Relaxed point defects in Si9Ge (R3m)

Each is one defect in a periodic cell, named by the atoms that it adds and removes. Nearby atoms may have rearranged, and its site needn't be the most stable one. Unless it was free, the lattice is the bulk crystal's, which may come from another functional.

One Ge vacancy (Ge6Si63, charge +2), loosely relaxed in r2SCAN:
69
Lattice="-7.7277 -6.6924 0 1.9319 -10.0385 0 0 -2.2308 15.7711" pbc="T T T"
Si -5.645 -10.271 0.007
Si -1.917 -9.975 0.009
Si -7.642 -6.786 0.016
Si 0.134 -6.787 0.034
Si -3.948 -13.328 2.3
Si -3.882 -6.681 2.329
Si -1.951 -3.345 2.324
Si -5.795 -16.744 2.355
Si -5.784 -10.072 2.352
Si -1.936 -10.029 2.35
Si 0.021 -6.699 2.364
Si -5.794 -14.515 3.15
Si -0.004 -11.161 3.116
Si -5.794 -7.821 3.105
Si -1.947 -7.803 3.1
Si -0.008 -4.463 3.114
Si -3.902 -4.44 3.055
Si -3.856 -11.145 3.163
Si -3.895 -4.447 5.434
Si -5.797 -14.503 5.494
Si -0.007 -11.154 5.474
Si -3.86 -11.148 5.502
Si -5.793 -7.822 5.468
Si -1.935 -7.794 5.461
Si -0.008 -4.457 5.468
Si -3.856 -15.628 6.238
Si -5.794 -12.269 6.245
Si -3.853 -8.921 6.246
Si -0.002 -8.925 6.235
Si -1.94 -5.57 6.217
Si 0.001 -2.232 6.241
Si -1.926 -12.279 6.252
Si -3.843 -15.625 8.595
Si -5.796 -12.253 8.599
Si -1.91 -12.271 8.607
Si -3.853 -8.92 8.601
Si -0.008 -8.93 8.589
Si -1.946 -5.568 8.587
Si 0.003 -2.246 8.602
Si -5.785 -16.731 9.328
Si -3.86 -13.392 9.341
Si 0.014 -6.702 9.333
Si -5.78 -10.03 9.383
Si -1.921 -10.048 9.378
Si -3.842 -6.703 9.388
Si -1.917 -3.362 9.393
Si -5.784 -16.792 11.71
Si -3.805 -13.35 11.719
Si -5.784 -10.031 11.74
Si -1.915 -10.045 11.73
Si -3.844 -6.695 11.745
Si -0.04 -6.67 11.724
Si -1.91 -3.365 11.754
Si -5.776 -14.51 12.14
Si -1.913 -14.511 12.519
Si 0.009 -11.178 12.505
Si -3.848 -11.138 12.509
Si -5.766 -7.801 12.52
Si -1.916 -7.837 12.529
Si 0.038 -4.467 12.532
Ge -2.039 -14.449 14.911
Ge 0.105 -11.239 14.896
Ge -3.865 -11.146 14.904
Ge -1.826 -7.863 14.93
Ge -5.86 -7.671 14.919
Ge 0.081 -4.639 14.929
Si -4.335 -15.253 15.727
Si -3.898 -8.855 15.768
Si -1.997 -5.591 15.754

One Ge vacancy (Ge6Si63, charge -2), relaxed in r2SCAN:
69
Lattice="-7.7277 -6.6924 0 1.9319 -10.0385 0 0 -2.2308 15.7711" pbc="T T T"
Si -5.791 -10.222 2.071
Si -5.775 -16.769 2.297
Si -3.844 -13.373 2.313
Si -1.93 -10.043 2.316
Si -3.889 -6.745 2.298
Si 0.007 -6.682 2.321
Si -1.922 -3.377 2.308
Si -5.792 -7.963 2.995
Si -5.773 -14.516 3.078
Si -3.868 -11.156 3.111
Si 0.011 -11.177 3.086
Si -1.92 -7.819 3.087
Si -3.857 -4.5 3.077
Si 0.038 -4.466 3.121
Si -5.793 -14.497 5.442
Si -5.802 -7.843 5.387
Si -3.867 -4.466 5.443
Si -0.003 -11.151 5.45
Si -3.859 -11.14 5.465
Si -1.932 -7.792 5.455
Si -0.004 -4.438 5.477
Si -3.858 -15.644 6.202
Si -5.788 -12.263 6.246
Si -1.927 -12.272 6.24
Si -3.858 -8.914 6.245
Si 0.009 -8.92 6.237
Si -1.922 -5.566 6.253
Si 0.007 -2.212 6.264
Si -3.867 -15.601 8.574
Si -5.802 -12.243 8.605
Si -1.937 -12.25 8.603
Si -3.869 -8.891 8.61
Si -0.001 -8.899 8.601
Si -1.931 -5.547 8.619
Si -0.003 -2.173 8.634
Si -5.784 -16.667 9.447
Si -3.862 -13.378 9.375
Si -5.797 -10.006 9.404
Si -1.927 -10.019 9.392
Si -3.861 -6.662 9.402
Si 0.005 -6.678 9.401
Si -1.924 -3.312 9.407
Si -3.9 -13.343 11.736
Si -5.796 -16.567 11.837
Si -0.003 -13.316 11.77
Si -5.819 -9.993 11.768
Si -1.943 -9.989 11.758
Si -3.874 -6.634 11.768
Si 0.012 -6.649 11.764
Si -1.942 -14.432 12.537
Si -3.867 -11.123 12.522
Si 0.022 -11.071 12.54
Si -1.929 -7.766 12.534
Si -5.812 -7.744 12.544
Si -0.021 -4.429 12.553
Si -5.79 -14.326 12.772
Ge -4.079 -11.429 14.928
Ge -1.966 -7.866 14.95
Ge -1.922 -14.423 14.956
Ge 0.106 -11.001 14.953
Ge -5.841 -7.687 14.959
Ge 0.193 -4.716 14.958
Si -5.767 -13.556 15.312
Si -4.016 -15.336 15.743
Si -1.902 -12.149 15.729
Si -7.698 -9.015 15.713
Si -3.963 -9.035 15.714
Si 0.196 -8.625 15.748
Si -1.936 -5.583 15.716

One Ge vacancy (Ge6Si63, charge +1, atomic moments summing to 0.4 μB), loosely relaxed in r2SCAN:
69
Lattice="-7.7277 -6.6924 0 1.9319 -10.0385 0 0 -2.2308 15.7711" pbc="T T T"
Si -5.627 -10.342 0.003
Si -7.632 -6.794 -0.001
Si 0.18 -6.762 0.008
Si -5.787 -16.745 2.341
Si -3.94 -13.322 2.29
Si -5.773 -10.074 2.346
Si -1.928 -10.029 2.341
Si -3.874 -6.677 2.319
Si 0.031 -6.698 2.346
Si -1.943 -3.349 2.319
Si -5.785 -14.514 3.141
Si 0.005 -11.162 3.11
Si -5.786 -7.823 3.099
Si -1.937 -7.8 3.091
Si 0.003 -4.465 3.11
Si -3.901 -4.435 3.053
Si -3.845 -11.145 3.169
Si -3.891 -4.447 5.43
Si -5.797 -14.503 5.488
Si -0.006 -11.155 5.467
Si -3.856 -11.146 5.507
Si -5.793 -7.82 5.464
Si -1.931 -7.793 5.453
Si -0.005 -4.457 5.466
Si -3.856 -15.625 6.238
Si -5.791 -12.268 6.248
Si -3.851 -8.918 6.248
Si -0.002 -8.926 6.236
Si -1.941 -5.568 6.216
Si 0.002 -2.234 6.243
Si -1.922 -12.28 6.255
Si -3.856 -15.622 8.596
Si -5.802 -12.258 8.601
Si -1.924 -12.278 8.61
Si -3.858 -8.918 8.605
Si -0.009 -8.926 8.588
Si -1.942 -5.573 8.583
Si -0.003 -2.233 8.603
Si 0.005 -6.7 9.35
Si -5.792 -16.728 9.352
Si -3.866 -13.392 9.361
Si -5.789 -10.03 9.384
Si -1.923 -10.049 9.376
Si -3.85 -6.696 9.384
Si -1.921 -3.363 9.387
Si -5.797 -16.74 11.71
Si -3.862 -13.375 11.719
Si -5.794 -10.031 11.746
Si -1.922 -10.045 11.733
Si -3.858 -6.691 11.745
Si -0.011 -6.696 11.711
Si -1.919 -3.368 11.75
Si -5.793 -14.51 12.444
Si -1.94 -14.497 12.507
Si -3.854 -11.152 12.497
Si 0.018 -11.176 12.49
Si -5.795 -7.789 12.508
Si -1.917 -7.822 12.511
Si 0.026 -4.488 12.517
Ge -2.035 -14.453 14.901
Ge -3.875 -11.156 14.895
Ge 0.112 -11.233 14.883
Ge -1.813 -7.87 14.913
Ge -5.858 -7.656 14.909
Ge 0.099 -4.662 14.916
Si -4.355 -15.214 15.728
Si -1.99 -5.597 15.746
Si -1.913 -12.203 15.768
Si -3.892 -8.855 15.755

One Ge vacancy (Ge6Si63, charge -1, atomic moments summing to 0.4 μB), loosely relaxed in r2SCAN:
69
Lattice="-7.7277 -6.6924 0 1.9319 -10.0385 0 0 -2.2308 15.7711" pbc="T T T"
Si -5.813 -16.685 2.309
Si -3.885 -13.329 2.298
Si -5.858 -9.973 2.283
Si -1.94 -9.993 2.302
Si -3.898 -6.674 2.306
Si 0 -6.612 2.303
Si -1.965 -3.313 2.307
Si -5.808 -14.452 3.091
Si -3.895 -11.092 3.062
Si -0.007 -11.119 3.096
Si -5.819 -7.776 3.11
Si -1.931 -7.762 3.075
Si -3.885 -4.432 3.082
Si -0.021 -4.404 3.113
Si -3.878 -11.109 5.44
Si -1.937 -7.761 5.447
Si -3.882 -4.429 5.449
Si -5.806 -14.456 5.455
Si -0.006 -11.115 5.455
Si -5.812 -7.77 5.468
Si -0.021 -4.418 5.472
Si -3.869 -15.583 6.249
Si -5.8 -12.228 6.245
Si -1.928 -12.235 6.232
Si -3.862 -8.888 6.241
Si -0.001 -8.887 6.247
Si -1.943 -5.542 6.258
Si -0.003 -2.195 6.264
Si -3.865 -15.588 8.604
Si -5.802 -12.235 8.606
Si -1.929 -12.238 8.597
Si -3.868 -8.895 8.609
Si -0.004 -8.887 8.613
Si -1.939 -5.546 8.621
Si -0.002 -2.194 8.625
Si -5.788 -16.691 9.412
Si -3.852 -13.361 9.366
Si -5.793 -10.014 9.412
Si -1.929 -10.017 9.4
Si -3.861 -6.67 9.407
Si 0.004 -6.665 9.411
Si -1.921 -3.318 9.413
Si -3.849 -13.354 11.711
Si -5.78 -16.681 11.781
Si -5.806 -10.04 11.778
Si -1.934 -10.02 11.769
Si -3.858 -6.666 11.772
Si 0.007 -6.65 11.777
Si -1.905 -3.324 11.784
Si -1.916 -14.467 12.537
Si -3.86 -11.162 12.549
Si 0.022 -11.117 12.537
Si -5.785 -7.799 12.538
Si -1.918 -7.797 12.546
Si -5.76 -14.433 12.568
Si 0.016 -4.455 12.641
Ge -1.882 -14.454 14.949
Si -5.636 -14.091 14.928
Ge 0.082 -11.027 14.939
Ge -5.824 -7.807 14.945
Ge -4.093 -11.51 14.955
Ge -1.97 -7.863 14.958
Ge 0.263 -4.691 15.099
Si -3.895 -15.512 15.709
Si -1.911 -12.181 15.719
Si -3.948 -9.097 15.726
Si 0.159 -8.69 15.717
Si -1.905 -5.574 15.728
Si -0.015 -2.313 15.73

One Si vacancy (Ge7Si62, charge +2), loosely relaxed in r2SCAN:
69
Lattice="-7.7277 -6.6924 0 1.9319 -10.0385 0 0 -2.2308 15.7711" pbc="T T T"
Si -3.95 -13.318 0.001
Si -3.871 -13.364 2.337
Si -5.825 -10.04 2.317
Si -1.959 -10.031 2.326
Si -3.872 -6.668 2.316
Si -0.027 -6.688 2.322
Si -1.949 -3.36 2.335
Si -5.823 -16.72 2.63
Si -5.809 -14.443 3.119
Si -0.06 -11.185 3.115
Si -3.883 -11.142 3.103
Si -5.762 -7.827 3.099
Si -1.945 -7.805 3.1
Si -3.878 -4.459 3.113
Si -0.012 -4.465 3.107
Si -5.808 -14.503 5.496
Si -3.878 -11.143 5.458
Si -0.003 -11.146 5.487
Si -5.815 -7.795 5.489
Si -1.948 -7.799 5.457
Si -3.873 -4.453 5.465
Si -0.014 -4.467 5.461
Si -3.858 -15.609 6.244
Si -5.8 -12.261 6.236
Si -1.947 -12.269 6.232
Si -3.853 -8.929 6.24
Si -0.015 -8.918 6.242
Si -1.94 -5.58 6.238
Si -0.001 -2.243 6.236
Si -3.863 -15.614 8.599
Si -5.795 -12.27 8.594
Si -1.935 -12.263 8.586
Si -3.857 -8.927 8.61
Si -0.006 -8.916 8.598
Si -1.939 -5.578 8.595
Si 0 -2.231 8.591
Si -5.793 -16.73 9.348
Si -1.931 -3.35 9.343
Si -3.855 -13.384 9.361
Si -1.905 -10.053 9.394
Si -5.785 -10.043 9.363
Si -3.861 -6.704 9.372
Si 0.002 -6.683 9.363
Si -5.801 -16.719 11.695
Si -3.859 -13.378 11.722
Si -5.782 -10.042 11.718
Si -3.846 -6.693 11.733
Si 0.003 -6.687 11.725
Si -1.94 -3.349 11.69
Si -1.905 -10.054 11.771
Si -5.79 -14.491 12.48
Si -1.927 -14.509 12.487
Si -3.844 -11.157 12.512
Si 0.067 -11.197 12.537
Si -5.81 -7.806 12.458
Si -1.911 -7.816 12.5
Si -0.004 -4.435 12.468
Ge -5.81 -7.702 14.841
Ge -1.944 -14.565 14.885
Ge -5.866 -14.436 14.874
Ge -3.798 -11.154 14.911
Ge -1.876 -7.857 14.888
Ge -0.091 -4.366 14.873
Ge 0.343 -11.424 14.966
Si -5.834 -12.147 15.748
Si -3.914 -8.891 15.744
Si -1.854 -12.33 15.763
Si 0.059 -9.028 15.753
Si -1.934 -5.582 15.769

One Si vacancy (Ge7Si62, charge -2), loosely relaxed in r2SCAN:
69
Lattice="-7.7277 -6.6924 0 1.9319 -10.0385 0 0 -2.2308 15.7711" pbc="T T T"
Si -5.771 -16.695 2.08
Si -3.895 -13.407 2.326
Si -5.789 -9.994 2.315
Si -1.911 -10.049 2.312
Si -3.865 -6.688 2.32
Si 0.015 -6.708 2.308
Si -1.908 -3.291 2.316
Si -5.797 -14.571 3.108
Si -3.858 -11.156 3.073
Si 0.088 -11.089 3.079
Si -5.841 -7.75 3.088
Si -1.921 -7.812 3.088
Si 0.018 -4.461 3.073
Si -3.844 -4.446 3.076
Si -3.867 -11.15 5.44
Si -0.002 -11.131 5.439
Si -5.793 -7.796 5.442
Si -1.933 -7.803 5.448
Si -0.002 -4.455 5.442
Si -3.863 -4.444 5.445
Si -5.803 -14.493 5.457
Si -3.855 -15.61 6.239
Si -5.79 -12.27 6.233
Si -1.922 -12.256 6.234
Si -3.856 -8.919 6.228
Si -1.928 -5.576 6.233
Si 0.003 -2.223 6.228
Si 0.005 -8.916 6.251
Si -3.869 -15.612 8.601
Si -5.799 -12.267 8.588
Si -1.943 -12.26 8.597
Si -3.86 -8.924 8.583
Si -0.007 -8.916 8.609
Si -1.946 -5.577 8.598
Si -0.012 -2.231 8.587
Si -5.785 -10.041 9.349
Si -5.796 -16.736 9.391
Si -3.862 -13.385 9.394
Si -1.929 -10.036 9.401
Si -3.869 -6.706 9.398
Si 0.002 -6.684 9.393
Si -1.941 -3.351 9.38
Si -0.017 -13.373 11.738
Si -5.8 -10.034 11.695
Si -5.826 -16.76 11.751
Si -3.878 -13.385 11.758
Si -1.928 -10.041 11.76
Si -3.907 -6.714 11.769
Si -0.008 -6.67 11.758
Si -5.807 -14.518 12.523
Si -1.937 -14.521 12.526
Si -3.867 -11.147 12.526
Si -1.935 -7.798 12.526
Si 0.011 -4.424 12.518
Si -0.017 -11.172 12.589
Si -5.835 -7.855 12.575
Ge -1.986 -14.583 14.944
Ge -5.846 -14.509 14.937
Ge -3.803 -11.139 14.944
Ge -1.883 -7.733 14.938
Ge 0.122 -4.016 14.926
Ge 0.322 -11.429 15.02
Ge -6.123 -8.171 15.026
Si -3.973 -15.793 15.745
Si -1.87 -12.283 15.724
Si -5.815 -12.184 15.728
Si -0.023 -9.055 15.72
Si -3.898 -8.866 15.735
Si -1.814 -5.406 15.73

One Si vacancy (Ge7Si62, charge +1, atomic moments summing to 0.4 μB), loosely relaxed in r2SCAN:
69
Lattice="-7.7277 -6.6924 0 1.9319 -10.0385 0 0 -2.2308 15.7711" pbc="T T T"
Si -3.957 -13.318 0.017
Si -1.938 -3.347 0.009
Si -5.803 -10.029 2.329
Si -1.919 -10.044 2.331
Si -3.859 -6.687 2.333
Si 0.01 -6.708 2.328
Si -1.935 -3.352 2.348
Si -5.76 -16.739 2.397
Si -3.87 -13.369 2.353
Si -5.785 -14.502 3.118
Si 0.015 -11.162 3.106
Si -3.86 -11.142 3.104
Si -5.762 -7.819 3.132
Si -1.92 -7.813 3.102
Si -3.864 -4.464 3.112
Si 0.007 -4.473 3.102
Si -5.795 -14.502 5.48
Si -3.869 -11.144 5.463
Si 0.006 -11.146 5.468
Si -5.791 -7.808 5.487
Si -1.937 -7.808 5.462
Si -3.871 -4.456 5.467
Si -0.004 -4.468 5.462
Si -3.855 -15.62 6.245
Si -5.791 -12.269 6.236
Si -1.931 -12.266 6.226
Si 0.003 -8.921 6.241
Si -1.935 -5.585 6.235
Si 0.008 -2.239 6.234
Si -3.848 -8.93 6.255
Si -3.865 -15.612 8.598
Si -5.798 -12.267 8.595
Si -1.939 -12.261 8.581
Si -3.856 -8.93 8.615
Si -0.007 -8.914 8.599
Si -1.946 -5.583 8.594
Si -0.005 -2.233 8.588
Si -5.793 -16.73 9.347
Si -1.937 -3.354 9.338
Si -3.858 -13.383 9.367
Si -1.911 -10.05 9.392
Si -5.791 -10.042 9.367
Si -3.869 -6.707 9.384
Si -0.002 -6.681 9.37
Si -5.816 -16.716 11.695
Si -3.871 -13.373 11.726
Si -5.8 -10.036 11.723
Si -3.869 -6.693 11.747
Si -0.01 -6.677 11.735
Si -1.955 -3.345 11.682
Si -1.924 -10.045 11.76
Si -5.802 -14.487 12.488
Si -1.939 -14.505 12.493
Si -3.86 -11.151 12.516
Si 0.033 -11.183 12.506
Si -5.834 -7.808 12.485
Si -1.927 -7.81 12.506
Si -0.021 -4.425 12.482
Ge -1.954 -14.563 14.893
Ge -5.874 -14.428 14.885
Ge 0.328 -11.426 14.908
Ge -3.81 -11.148 14.919
Ge -1.89 -7.858 14.897
Ge -5.88 -7.731 14.888
Ge -0.115 -4.304 14.894
Si -1.86 -12.319 15.761
Si -5.852 -12.128 15.758
Si 0.052 -9.038 15.754
Si -3.935 -8.886 15.76

One Si vacancy (Ge7Si62, charge -1, atomic moments summing to 0.4 μB), loosely relaxed in r2SCAN:
69
Lattice="-7.7277 -6.6924 0 1.9319 -10.0385 0 0 -2.2308 15.7711" pbc="T T T"
Si 1.855 -9.989 2.204
Si -3.9 -13.398 2.308
Si -5.806 -10.014 2.303
Si -1.961 -10.037 2.317
Si -3.878 -6.671 2.299
Si -0.027 -6.671 2.308
Si -1.933 -3.304 2.309
Si -5.846 -7.764 3.031
Si -5.828 -14.502 3.096
Si -3.882 -11.158 3.084
Si -0.009 -11.124 3.101
Si -1.947 -7.801 3.093
Si -3.866 -4.444 3.081
Si -0.006 -4.442 3.089
Si -3.876 -11.151 5.446
Si -5.819 -7.784 5.414
Si -3.869 -4.446 5.448
Si -5.814 -14.498 5.455
Si -0.013 -11.133 5.46
Si -1.944 -7.797 5.451
Si -0.011 -4.45 5.452
Si -3.864 -15.608 6.233
Si -5.798 -12.27 6.228
Si -1.935 -12.262 6.241
Si -3.871 -8.915 6.213
Si -1.934 -5.572 6.242
Si -0.003 -2.221 6.228
Si -0.008 -8.914 6.254
Si -3.869 -15.616 8.598
Si -5.799 -12.272 8.584
Si -1.936 -12.264 8.603
Si -3.857 -8.921 8.579
Si -0.003 -8.918 8.612
Si -1.94 -5.573 8.608
Si -0.007 -2.228 8.587
Si -5.781 -10.042 9.34
Si -5.794 -16.739 9.391
Si -3.86 -13.387 9.384
Si -1.918 -10.042 9.405
Si -3.865 -6.704 9.388
Si 0.007 -6.685 9.392
Si -1.929 -3.346 9.391
Si -3.861 -13.391 11.749
Si -5.776 -10.044 11.683
Si -5.806 -16.762 11.754
Si -1.896 -10.053 11.779
Si -3.873 -6.708 11.755
Si 0.012 -6.677 11.757
Si -1.925 -3.338 11.756
Si -5.788 -14.522 12.515
Si -1.921 -14.52 12.524
Si -3.845 -11.155 12.519
Si -5.801 -7.852 12.531
Si -1.914 -7.803 12.516
Si 0.037 -4.431 12.52
Si 0.033 -11.187 12.639
Ge -1.975 -14.582 14.937
Ge -5.83 -14.531 14.922
Ge -3.79 -11.144 14.931
Ge -6.044 -8.154 14.946
Ge -1.877 -7.712 14.919
Ge 0.171 -4.088 14.93
Ge 0.295 -11.387 15.121
Si -3.955 -15.803 15.729
Si -1.883 -12.296 15.739
Si -5.777 -12.225 15.722
Si -0.031 -9.013 15.729
Si -3.871 -8.87 15.716
Si -1.81 -5.404 15.728

One interstitial Ge atom (Ge8Si63, charge +2), relaxed in r2SCAN:
71
Lattice="-7.7277 -6.6924 0 1.9319 -10.0385 0 0 -2.2308 15.7711" pbc="T T T"
Si -3.856 -13.394 0.089
Si -5.802 -16.734 2.327
Si -5.802 -10.033 2.33
Si -1.933 -10.034 2.326
Si -3.867 -6.697 2.326
Si -0.008 -6.689 2.326
Si -1.932 -3.347 2.324
Si -3.87 -13.383 2.438
Si -5.813 -14.516 3.107
Si 0.001 -11.16 3.091
Si -3.859 -11.134 3.108
Si -5.792 -7.807 3.093
Si -1.926 -7.81 3.097
Si -3.843 -4.476 3.103
Si 0.007 -4.465 3.093
Si -0.006 -11.149 5.444
Si -5.796 -7.803 5.443
Si -1.938 -7.804 5.448
Si -0.002 -4.458 5.447
Si -5.805 -14.499 5.458
Si -3.867 -11.145 5.46
Si -3.866 -4.456 5.453
Si -3.858 -15.618 6.205
Si -5.79 -12.272 6.209
Si -1.926 -12.269 6.212
Si -3.859 -8.919 6.218
Si 0 -8.926 6.214
Si -1.929 -5.577 6.204
Si 0.007 -2.228 6.199
Si -3.865 -15.615 8.556
Si -5.801 -12.271 8.563
Si -1.928 -12.265 8.566
Si -3.861 -8.928 8.57
Si -0.007 -8.922 8.567
Si -1.938 -5.571 8.553
Si 0.003 -2.23 8.55
Si -5.79 -16.732 9.313
Si -3.854 -13.391 9.318
Si -5.789 -10.047 9.321
Si -1.923 -10.045 9.34
Si -3.857 -6.697 9.318
Si -0.005 -6.692 9.321
Si -1.915 -3.346 9.316
Si -5.844 -16.733 11.667
Si -3.855 -13.357 11.671
Si -5.785 -10.122 11.667
Si -1.936 -10.047 11.689
Si -3.836 -6.718 11.673
Si -0.109 -6.647 11.666
Si -1.843 -3.3 11.661
Si -1.811 -14.466 12.439
Si -5.894 -14.444 12.443
Si -3.836 -11.161 12.499
Si -0.013 -11.14 12.5
Si -5.798 -7.909 12.45
Si -1.938 -7.84 12.496
Si 0.012 -4.457 12.502
Ge -3.874 -15.587 13.379
Ge -1.871 -14.465 14.949
Ge -0.006 -11.156 14.895
Ge -3.872 -11.149 14.895
Ge -5.803 -7.884 14.943
Ge -1.936 -7.813 14.892
Ge -0.006 -4.454 14.9
Ge -5.872 -14.456 14.956
Si 1.901 -12.287 15.754
Si -5.789 -12.232 15.755
Si -1.933 -12.237 15.751
Si -0.027 -8.954 15.751
Si -3.829 -8.938 15.752
Si -1.892 -5.612 15.751

One interstitial Ge atom (Ge8Si63, charge -2), loosely relaxed in r2SCAN:
71
Lattice="-7.7277 -6.6924 0 1.9319 -10.0385 0 0 -2.2308 15.7711" pbc="T T T"
Si -1.93 -10.033 0.015
Si 1.924 -10.02 0.023
Si -3.89 -6.694 0.033
Si -1.931 -3.343 0.023
Si -3.856 -13.388 0.107
Si -5.804 -9.981 0.066
Si -0.067 -6.703 0.051
Si -5.81 -16.716 2.369
Si -3.847 -13.396 2.431
Si -5.802 -10.013 2.401
Si -1.941 -10.033 2.364
Si -3.881 -6.688 2.377
Si -0.032 -6.702 2.386
Si -1.936 -3.348 2.365
Si 0.004 -11.154 3.127
Si 0.002 -4.469 3.135
Si -5.803 -14.497 3.163
Si -3.86 -11.153 3.158
Si -5.804 -7.792 3.171
Si -1.951 -7.814 3.164
Si -3.85 -4.466 3.169
Si -5.821 -14.491 5.515
Si -3.877 -11.141 5.513
Si -0.004 -11.144 5.476
Si -5.819 -7.792 5.514
Si -1.964 -7.799 5.511
Si -0.017 -4.467 5.481
Si -3.881 -4.449 5.506
Si -3.871 -15.61 6.29
Si -5.805 -12.263 6.29
Si -1.92 -12.256 6.269
Si -3.88 -8.919 6.296
Si -0.022 -8.924 6.277
Si -1.956 -5.566 6.264
Si -0.008 -2.25 6.254
Si -3.881 -15.621 8.638
Si -1.916 -12.271 8.615
Si -0.041 -8.899 8.631
Si -1.991 -5.551 8.597
Si -0.005 -2.248 8.598
Si -5.825 -12.282 8.654
Si -3.879 -8.927 8.651
Si -5.826 -16.745 9.366
Si -3.856 -13.394 9.394
Si -5.801 -10.055 9.413
Si -1.938 -10.051 9.415
Si -3.878 -6.695 9.415
Si -0.072 -6.664 9.382
Si -1.919 -3.338 9.411
Si -5.967 -14.341 11.164
Si -5.831 -16.762 11.707
Si -3.787 -13.364 11.738
Si -5.764 -10.052 11.775
Si -1.951 -10.045 11.774
Si -3.897 -6.674 11.776
Si -0.173 -6.616 11.754
Si -1.867 -3.32 11.775
Si -0.009 -11.125 12.546
Si -5.812 -7.809 12.533
Si -1.856 -14.48 12.551
Si -3.858 -11.174 12.558
Si -1.998 -7.819 12.554
Si 0.038 -4.432 12.563
Ge -4.717 -15.15 13.229
Ge -1.946 -14.496 14.974
Ge -3.874 -11.15 14.966
Ge -0.013 -11.134 14.953
Ge -5.819 -7.792 14.959
Ge -1.982 -7.797 14.965
Ge -0.016 -4.434 14.967
Ge -5.862 -14.456 15.197

One interstitial Ge atom (Ge8Si63, charge +1, atomic moments summing to 0.2 μB), loosely relaxed in r2SCAN:
71
Lattice="-7.7277 -6.6924 0 1.9319 -10.0385 0 0 -2.2308 15.7711" pbc="T T T"
Si -3.859 -13.389 0.079
Si -5.803 -16.737 2.322
Si -5.799 -10.034 2.327
Si -1.934 -10.037 2.319
Si -3.865 -6.7 2.321
Si -0.007 -6.693 2.319
Si -1.932 -3.349 2.318
Si -3.867 -13.387 2.424
Si -5.809 -14.517 3.105
Si 0.002 -11.163 3.09
Si -3.859 -11.138 3.106
Si -5.79 -7.808 3.093
Si -1.926 -7.813 3.097
Si -3.843 -4.478 3.102
Si 0.009 -4.468 3.091
Si -0.006 -11.149 5.447
Si -5.797 -7.803 5.443
Si -0.002 -4.458 5.445
Si -5.807 -14.5 5.456
Si -3.867 -11.146 5.461
Si -1.938 -7.804 5.451
Si -3.866 -4.457 5.455
Si -3.859 -15.62 6.211
Si -5.791 -12.274 6.216
Si -1.925 -12.271 6.221
Si -3.859 -8.921 6.225
Si -0.002 -8.926 6.22
Si -1.929 -5.576 6.209
Si 0.006 -2.229 6.203
Si -3.868 -15.619 8.565
Si -5.802 -12.272 8.572
Si -1.93 -12.271 8.575
Si -3.863 -8.927 8.578
Si -0.013 -8.925 8.572
Si -1.939 -5.574 8.557
Si 0.002 -2.233 8.556
Si -5.793 -16.736 9.32
Si -3.857 -13.397 9.326
Si -5.79 -10.046 9.33
Si -1.927 -10.048 9.344
Si -3.859 -6.695 9.328
Si -0.006 -6.695 9.324
Si -1.914 -3.35 9.324
Si -5.838 -16.727 11.669
Si -3.86 -13.365 11.677
Si -5.772 -10.119 11.676
Si -1.931 -10.049 11.694
Si -3.839 -6.709 11.682
Si -0.111 -6.642 11.667
Si -1.836 -3.299 11.669
Si -1.809 -14.457 12.431
Si -5.906 -14.433 12.428
Si -5.795 -7.904 12.441
Si -3.829 -11.165 12.501
Si -0.005 -11.137 12.496
Si -1.938 -7.837 12.491
Si 0.022 -4.452 12.499
Ge -3.885 -15.585 13.359
Ge -5.873 -14.45 14.943
Ge -1.875 -14.466 14.936
Ge -0.007 -11.153 14.891
Ge -3.872 -11.149 14.9
Ge -5.801 -7.877 14.941
Ge -1.935 -7.81 14.886
Ge -0.008 -4.451 14.898
Si -1.933 -12.239 15.745
Si -0.024 -8.95 15.743
Si -1.896 -5.608 15.742
Si 1.899 -12.283 15.75
Si -5.791 -12.234 15.754
Si -3.825 -8.938 15.752

One interstitial Ge atom (Ge8Si63, charge -1, atomic moments summing to 0.3 μB), loosely relaxed in r2SCAN:
71
Lattice="-7.7277 -6.6924 0 1.9319 -10.0385 0 0 -2.2308 15.7711" pbc="T T T"
Si -1.928 -10.034 0.018
Si 1.928 -10.023 0.025
Si -3.885 -6.694 0.034
Si -0.065 -6.706 0.049
Si -1.931 -3.342 0.025
Si -3.855 -13.389 0.115
Si -5.803 -9.981 0.062
Si -5.807 -16.716 2.371
Si -3.845 -13.396 2.439
Si -5.801 -10.014 2.399
Si -1.943 -10.031 2.368
Si -3.879 -6.687 2.38
Si -0.027 -6.701 2.387
Si -1.935 -3.344 2.37
Si 0.002 -11.15 3.132
Si 0.002 -4.467 3.135
Si -5.801 -14.499 3.164
Si -3.861 -11.153 3.16
Si -5.802 -7.792 3.17
Si -1.948 -7.812 3.166
Si -3.847 -4.467 3.173
Si -5.82 -14.491 5.517
Si -3.874 -11.142 5.513
Si -0.008 -11.143 5.481
Si -5.816 -7.795 5.515
Si -1.964 -7.8 5.512
Si -3.879 -4.451 5.508
Si -0.019 -4.465 5.482
Si -3.869 -15.611 6.289
Si -5.806 -12.26 6.283
Si -1.921 -12.259 6.266
Si -3.88 -8.92 6.295
Si -0.022 -8.92 6.275
Si -1.955 -5.567 6.263
Si -0.01 -2.245 6.255
Si -3.879 -15.617 8.637
Si -5.829 -12.274 8.642
Si -1.916 -12.264 8.613
Si -3.884 -8.925 8.648
Si -0.041 -8.9 8.63
Si -1.993 -5.549 8.596
Si -0.011 -2.244 8.6
Si -5.823 -16.738 9.362
Si -3.861 -13.382 9.38
Si -5.805 -10.05 9.411
Si -1.942 -10.045 9.414
Si -3.878 -6.694 9.411
Si -0.073 -6.659 9.378
Si -1.925 -3.337 9.409
Si -5.957 -14.377 11.166
Si -5.832 -16.791 11.704
Si -3.775 -13.344 11.724
Si -0.169 -6.616 11.748
Si -5.779 -10.051 11.773
Si -1.956 -10.043 11.773
Si -3.894 -6.683 11.771
Si -1.88 -3.325 11.774
Si -5.807 -7.811 12.548
Si -1.866 -14.494 12.554
Si -3.866 -11.162 12.56
Si -0.02 -11.132 12.551
Si -1.992 -7.822 12.554
Si 0.027 -4.434 12.564
Ge -4.701 -15.138 13.221
Ge -1.947 -14.495 14.975
Ge -3.871 -11.15 14.966
Ge -0.011 -11.136 14.956
Ge -5.814 -7.793 14.972
Ge -1.978 -7.797 14.964
Ge -0.016 -4.436 14.968
Ge -5.859 -14.46 15.2
